Crystal record: Pt3In4 (Cmmm)

Pt3In4 was built from Rh3In4 (Cmmm; itself a constructed crystal) by replacing Rh by Pt.

We optimised the atoms and lattice with plane-wave r2SCAN in our DFT code, keeping the symmetry. For comparison we relaxed it with PBEsol (our DFT code) and the machine-learned potential PET-OMAD-S.

Computing times, on virtual CPUs of a shared AMD EPYC server
Method | k-points | One run
r2SCAN (our DFT code) | 7×7×8 | 55 s on 1 CPU
PBEsol (our DFT code) | 7×7×8 | 47 s on 1 CPU
OFR2 (VASP) | 7×7×8 | not given
TPSS (VASP) | 7×7×8 | not given
HSE06 (our DFT code) | 6×6×7 | 45 s on 6 CPUs
PET-OMAD-S | n/a | under 1 s on 1 CPU
One run is the wall time to compute the 7-atom cell from scratch, at fixed geometry with those k-points, plus any analysis of its bands, orbitals and charges, which differs between methods.

The resistivity is only the part that phonons cause in a perfect, ordered crystal, by the Boltzmann equation with harmonic phonons and no thermal expansion. In tests, half of 74 compounds measured 1.1 to 2 times r2SCAN's value, or 1.2 to 2.1 times PBEsol's, in part from their defects. A quarter measured more, carbides often several times as much, and a few about a third less than was computed. Spin-orbit coupling is left out, and can matter with Pt: in tests with Ta, W, Re, Ir and Pt, leaving it out put the resistivity 4 to 36% low. The mean over directions is the inverse of the mean conductivity, and is near a polycrystal's value.

{"space_group": "Cmmm (No. 65)", "abc_angstrom": [6.784, 8.974, 4.469], "angles": [90, 90, 90], "sites": [["Pt", "2a", 0, 0, 0], ["Pt", "4j", 0, 0.2455, 0.5], ["In", "4e", 0.25, 0.25, 0], ["In", "4h", 0.2694, 0, 0.5]]}

Formation energy (eV/atom): r2SCAN gives −0.516, PBEsol gives −0.417, PET-OMAD-S gives −0.398
Volume per atom (Å³): r2SCAN gives 19.43, PBEsol gives 19.11, PET-OMAD-S gives 19.17
Resistivity from phonons at 300 K (mean over directions), in μΩ cm: r2SCAN gives 14.7, PBEsol gives 15.8
Bulk modulus (GPa): PBEsol gives 135, PET-OMAD-S gives 121

It has no band gap in r2SCAN, and the states at the Fermi level are mainly In p and Pt d. It has none in HSE06 either.

At 0 K, r2SCAN finds no imaginary vibration in a supercell of 84 atoms.